Relaxed structures: Fd-3m TiW(111) [bcc (111)] on Fm-3m Au(111)

3 cells of TiW(111) on 7 of Au(111), with [11-2] along [2-31]; the film is strained by −0.9% and −0.9% in the plane and +1.1% along its normal. The learned potential PET-MAD placed the film on the substrate, for up to three pairs of terminations. DFT then relaxed up to 6 Å on each side of the interface, with the rest of the substrate held and the rest of the film rigid, and the same atoms of each slab alone.

The interface (35 Au, 24 Ti and 24 W atoms), relaxed in r2SCAN+rVV10:
83
Lattice="-1.4537 7.5535 0 -5.8147 -5.0357 0 0 0 40.32" pbc="T T F"
Au -5.813 -3.36 7.45
Au -4.359 -0.842 7.45
Au -1.452 -0.842 7.45
Au -5.813 1.676 7.45
Au -2.906 1.676 7.45
Au -4.359 4.194 7.45
Au -1.452 4.194 7.45
Au -4.361 -2.522 9.878
Au -5.814 -0.004 9.878
Au -2.907 -0.004 9.878
Au -4.361 2.514 9.878
Au -1.454 2.514 9.878
Au -2.907 5.032 9.878
Au -1.453 7.55 9.878
Au -5.815 -1.679 12.249
Au -2.907 -1.679 12.249
Au -4.361 0.839 12.249
Au -1.454 0.839 12.249
Au -5.815 3.357 12.249
Au -2.907 3.357 12.249
Au -1.454 5.875 12.249
Au -4.543 4.029 14.516
Au -4.048 -0.891 14.568
Au -5.756 1.579 14.598
Au -1.523 4.199 14.558
Au -1.177 -0.452 14.653
Au -2.855 1.751 14.818
Au -5.672 -3.148 15.551
Au -3.374 5.234 16.536
Au -5.555 -0.184 16.645
Au -2.492 0.302 17.248
Au -5.131 2.817 17.201
Au -1.755 3.008 17.319
Au -4.273 -2.09 18.166
Au -1.458 6.226 18.241
Ti -0.467 1.238 18.845
Ti -4.58 0.59 18.979
Ti -3.347 4.312 19.032
W -2.298 -0.517 20.004
W -0.827 3.73 19.98
W -5.306 2.89 20.067
W -2.783 2.025 20.829
W -4.25 -2.146 20.888
W -1.348 6.207 20.918
Ti -0.377 1.194 21.749
Ti -4.724 0.363 21.793
Ti -3.289 4.534 21.802
Ti -2.308 -0.487 22.731
Ti -0.852 3.701 22.718
Ti -5.224 2.867 22.775
W -2.787 2.023 23.623
W -4.247 -2.168 23.668
W -1.34 6.218 23.671
W -4.731 0.346 24.567
W -0.37 1.185 24.567
W -3.277 4.543 24.567
Ti -2.308 -0.493 25.492
Ti -5.215 2.864 25.492
Ti -0.854 3.703 25.492
Ti -4.246 -2.172 26.417
Ti -2.792 2.025 26.417
Ti -1.339 6.221 26.417
W -4.731 0.346 27.342
W -0.37 1.185 27.342
W -3.277 4.543 27.342
W -2.308 -0.493 28.256
W -5.216 2.864 28.256
W -0.855 3.703 28.256
Ti -4.246 -2.171 29.162
Ti -2.793 2.025 29.162
Ti -1.339 6.221 29.162
Ti -4.73 0.347 30.114
Ti -0.369 1.186 30.114
Ti -3.277 4.543 30.114
W -2.305 -0.496 31.1
W -5.212 2.861 31.1
W -0.851 3.7 31.1
W -4.242 -2.177 31.806
W -2.788 2.02 31.806
W -1.335 6.216 31.806
Ti -4.729 0.348 32.819
Ti -0.368 1.187 32.819
Ti -3.276 4.544 32.819

The strained slab of Fd-3m TiW(111) [bcc (111)] alone (24 Ti and 24 W atoms), relaxed in r2SCAN+rVV10:
48
Lattice="-1.4537 7.5535 0 -5.8147 -5.0357 0 0 0 26.88" pbc="T T F"
Ti -4.745 0.318 6.577
Ti -0.384 1.158 6.577
Ti -3.291 4.515 6.577
W -2.321 -0.523 7.594
W -5.228 2.834 7.594
W -0.867 3.673 7.594
W -4.258 -2.203 8.286
W -2.804 1.994 8.286
W -1.351 6.19 8.286
Ti -4.743 0.316 9.259
Ti -0.382 1.155 9.259
Ti -3.289 4.513 9.259
Ti -2.317 -0.526 10.209
Ti -5.224 2.831 10.209
Ti -0.863 3.671 10.209
W -4.253 -2.205 11.132
W -2.8 1.992 11.132
W -1.346 6.188 11.132
W -4.74 0.315 12.052
W -0.379 1.154 12.052
W -3.286 4.511 12.052
Ti -2.317 -0.525 12.977
Ti -5.224 2.832 12.977
Ti -0.863 3.672 12.977
Ti -4.255 -2.203 13.902
Ti -2.802 1.993 13.902
Ti -1.348 6.19 13.902
W -4.74 0.315 14.827
W -0.379 1.154 14.827
W -3.286 4.511 14.827
W -2.317 -0.525 15.741
W -5.225 2.832 15.741
W -0.864 3.672 15.741
Ti -4.255 -2.203 16.646
Ti -2.802 1.994 16.646
Ti -1.348 6.19 16.646
Ti -4.739 0.315 17.598
Ti -0.378 1.155 17.598
Ti -3.286 4.512 17.598
W -2.314 -0.528 18.584
W -5.221 2.829 18.584
W -0.86 3.669 18.584
W -4.251 -2.208 19.29
W -2.797 1.988 19.29
W -1.344 6.184 19.29
Ti -4.739 0.316 20.303
Ti -0.377 1.155 20.303
Ti -3.285 4.512 20.303

The interface (35 Au, 24 Ti and 24 W atoms), relaxed in r2SCAN+rVV10:
83
Lattice="-1.4537 7.5535 0 -5.8147 -5.0357 0 0 0 38.4" pbc="T T F"
Au -5.813 -3.36 6.602
Au -4.359 -0.842 6.602
Au -1.452 -0.842 6.602
Au -5.813 1.676 6.602
Au -2.906 1.676 6.602
Au -4.359 4.194 6.602
Au -1.452 4.194 6.602
Au -4.361 -2.522 9.03
Au -5.814 -0.004 9.03
Au -2.907 -0.004 9.03
Au -4.361 2.514 9.03
Au -1.454 2.514 9.03
Au -2.907 5.032 9.03
Au -1.453 7.55 9.03
Au -5.815 -1.679 11.401
Au -2.907 -1.679 11.401
Au -4.361 0.839 11.401
Au -1.454 0.839 11.401
Au -5.815 3.357 11.401
Au -2.907 3.357 11.401
Au -1.454 5.875 11.401
Au -4.201 -0.885 13.715
Au -4.497 4.083 13.702
Au -1.538 4.254 13.74
Au -1.34 -0.669 13.764
Au -5.823 1.645 13.806
Au -2.907 1.707 13.892
Au -5.824 -3.228 13.983
Au -5.514 -0.135 15.923
Au -3.358 5.141 15.858
Au -1.522 2.882 16.246
Au -2.484 0.234 16.309
Au -5.059 2.777 16.327
Au -4.303 -2.208 17.415
Au -1.444 6.303 17.478
Ti -4.365 0.748 18.161
Ti -0.844 1.273 18.202
Ti -3.214 3.882 18.183
Ti -6.536 -1.242 18.99
Ti -2.333 -0.722 19.07
Ti -5.411 2.905 19.141
W -4.296 -2.202 20.139
W -2.814 1.967 20.067
W -1.383 6.168 20.154
W -4.784 0.299 20.964
W -0.395 1.133 20.975
W -3.322 4.507 20.967
Ti -2.358 -0.532 21.906
Ti -5.249 2.818 21.927
Ti -0.901 3.658 21.889
Ti -2.833 1.981 22.804
Ti -4.289 -2.214 22.86
Ti -1.381 6.173 22.859
W -4.772 0.301 23.747
W -0.411 1.14 23.747
W -3.318 4.497 23.747
W -2.349 -0.539 24.672
W -5.256 2.819 24.672
W -0.895 3.658 24.672
Ti -4.287 -2.217 25.597
Ti -2.833 1.979 25.597
Ti -1.38 6.176 25.597
Ti -4.772 0.301 26.522
Ti -0.411 1.14 26.522
Ti -3.318 4.497 26.522
W -2.35 -0.539 27.436
W -5.257 2.818 27.436
W -0.896 3.657 27.436
W -4.288 -2.218 28.349
W -2.834 1.978 28.349
W -1.381 6.174 28.349
Ti -4.772 0.301 29.254
Ti -0.411 1.14 29.254
Ti -3.318 4.497 29.254
Ti -2.347 -0.54 30.332
Ti -5.255 2.817 30.332
Ti -0.894 3.656 30.332
W -4.285 -2.219 31.034
W -2.831 1.977 31.034
W -1.378 6.174 31.034
W -4.773 0.299 31.753
W -0.412 1.138 31.753
W -3.319 4.495 31.753

The strained slab of Fd-3m TiW(111) [bcc (111)] alone (24 Ti and 24 W atoms), relaxed in r2SCAN+rVV10:
48
Lattice="-1.4537 7.5535 0 -5.8147 -5.0357 0 0 0 26.88" pbc="T T F"
Ti -4.785 0.304 6.734
Ti -0.424 1.143 6.734
Ti -3.332 4.5 6.734
Ti -2.366 -0.536 7.63
Ti -5.273 2.821 7.63
Ti -0.912 3.661 7.63
W -4.304 -2.215 8.399
W -2.851 1.982 8.399
W -1.397 6.178 8.399
W -4.789 0.304 9.352
W -0.428 1.143 9.352
W -3.335 4.5 9.352
Ti -2.369 -0.534 10.303
Ti -5.276 2.823 10.303
Ti -0.915 3.662 10.303
Ti -4.302 -2.215 11.189
Ti -2.848 1.982 11.189
Ti -1.395 6.178 11.189
W -4.789 0.305 12.124
W -0.428 1.144 12.124
W -3.336 4.501 12.124
W -2.366 -0.535 13.049
W -5.274 2.823 13.049
W -0.913 3.662 13.049
Ti -4.305 -2.213 13.974
Ti -2.851 1.983 13.974
Ti -1.397 6.18 13.974
Ti -4.789 0.305 14.899
Ti -0.428 1.144 14.899
Ti -3.336 4.501 14.899
W -2.367 -0.535 15.813
W -5.275 2.822 15.813
W -0.914 3.661 15.813
W -4.306 -2.215 16.726
W -2.852 1.982 16.726
W -1.398 6.178 16.726
Ti -4.79 0.305 17.631
Ti -0.428 1.144 17.631
Ti -3.336 4.501 17.631
Ti -2.365 -0.536 18.709
Ti -5.272 2.821 18.709
Ti -0.911 3.66 18.709
W -4.302 -2.215 19.41
W -2.849 1.981 19.41
W -1.395 6.178 19.41
W -4.79 0.303 20.13
W -0.429 1.142 20.13
W -3.336 4.499 20.13

The interface (35 Au, 24 Ti and 24 W atoms), relaxed in r2SCAN+rVV10:
83
Lattice="-1.4537 7.5535 0 -5.8147 -5.0357 0 0 0 38.4" pbc="T T F"
Au -5.813 -3.36 6.562
Au -4.359 -0.842 6.562
Au -1.452 -0.842 6.562
Au -5.813 1.676 6.562
Au -2.906 1.676 6.562
Au -4.359 4.194 6.562
Au -1.452 4.194 6.562
Au -4.361 -2.522 8.99
Au -5.814 -0.004 8.99
Au -2.907 -0.004 8.99
Au -4.361 2.514 8.99
Au -1.454 2.514 8.99
Au -2.907 5.032 8.99
Au -1.453 7.55 8.99
Au -5.815 -1.679 11.361
Au -2.907 -1.679 11.361
Au -4.361 0.839 11.361
Au -1.454 0.839 11.361
Au -5.815 3.357 11.361
Au -2.907 3.357 11.361
Au -1.454 5.875 11.361
Au -4.162 -0.89 13.633
Au -4.509 4.076 13.649
Au -1.329 -0.611 13.741
Au -1.522 4.249 13.706
Au -5.829 1.67 13.766
Au -2.912 1.724 13.908
Au -5.83 -3.187 14.033
Au -3.315 5.163 15.748
Au -5.486 -0.163 15.798
Au -4.708 2.635 16.313
Au -1.543 2.906 16.337
Au -2.517 0.262 16.357
Au -4.304 -2.269 17.242
Au -1.393 6.301 17.34
W -4.63 0.433 18.313
W -0.596 1.219 18.291
W -3.288 4.319 18.316
W -0.809 3.733 19.022
W -2.321 -0.629 19.05
W -5.331 2.855 19.057
Ti -2.813 1.983 19.755
Ti -4.272 -2.205 19.94
Ti -1.366 6.169 19.983
Ti -4.721 0.333 20.91
Ti -0.431 1.162 20.878
Ti -3.294 4.459 20.907
W -2.329 -0.553 21.815
W -5.254 2.828 21.822
W -0.863 3.671 21.812
W -4.27 -2.215 22.718
W -2.812 1.981 22.707
W -1.361 6.175 22.726
Ti -4.753 0.301 23.654
Ti -0.392 1.141 23.654
Ti -3.299 4.498 23.654
Ti -2.33 -0.538 24.579
Ti -5.238 2.819 24.579
Ti -0.877 3.659 24.579
W -4.269 -2.216 25.504
W -2.815 1.98 25.504
W -1.361 6.176 25.504
W -4.753 0.301 26.429
W -0.392 1.141 26.429
W -3.299 4.498 26.429
Ti -2.331 -0.538 27.334
Ti -5.238 2.82 27.334
Ti -0.877 3.659 27.334
Ti -4.271 -2.217 28.257
Ti -2.817 1.98 28.257
Ti -1.363 6.176 28.257
W -4.755 0.301 29.201
W -0.394 1.14 29.201
W -3.301 4.497 29.201
W -2.329 -0.538 30.168
W -5.236 2.82 30.168
W -0.875 3.659 30.168
Ti -4.271 -2.22 30.934
Ti -2.817 1.977 30.934
Ti -1.363 6.173 30.934
Ti -4.762 0.298 31.803
Ti -0.401 1.137 31.803
Ti -3.309 4.495 31.803

The strained slab of Fd-3m TiW(111) [bcc (111)] alone (24 Ti and 24 W atoms), relaxed in r2SCAN+rVV10:
48
Lattice="-1.4537 7.5535 0 -5.8147 -5.0357 0 0 0 26.88" pbc="T T F"
W -4.755 0.312 6.767
W -0.394 1.151 6.768
W -3.301 4.508 6.768
W -2.335 -0.526 7.49
W -5.243 2.831 7.49
W -0.882 3.67 7.49
Ti -4.274 -2.205 8.181
Ti -2.82 1.992 8.182
Ti -1.367 6.188 8.181
Ti -4.756 0.313 9.256
Ti -0.395 1.152 9.256
Ti -3.303 4.509 9.256
W -2.332 -0.527 10.157
W -5.239 2.831 10.157
W -0.878 3.67 10.157
W -4.273 -2.204 11.044
W -2.819 1.993 11.044
W -1.365 6.189 11.044
Ti -4.758 0.315 11.981
Ti -0.397 1.154 11.981
Ti -3.304 4.511 11.981
Ti -2.335 -0.524 12.906
Ti -5.242 2.833 12.906
Ti -0.881 3.672 12.906
W -4.273 -2.203 13.831
W -2.819 1.994 13.831
W -1.366 6.19 13.831
W -4.758 0.315 14.756
W -0.397 1.154 14.756
W -3.304 4.511 14.756
Ti -2.335 -0.524 15.66
Ti -5.242 2.833 15.66
Ti -0.881 3.672 15.66
Ti -4.275 -2.203 16.583
Ti -2.822 1.993 16.583
Ti -1.368 6.189 16.583
W -4.759 0.314 17.528
W -0.398 1.154 17.528
W -3.306 4.511 17.528
W -2.333 -0.524 18.495
W -5.241 2.833 18.495
W -0.88 3.672 18.495
Ti -4.275 -2.206 19.26
Ti -2.821 1.99 19.26
Ti -1.367 6.187 19.26
Ti -4.767 0.312 20.13
Ti -0.406 1.151 20.13
Ti -3.313 4.508 20.13
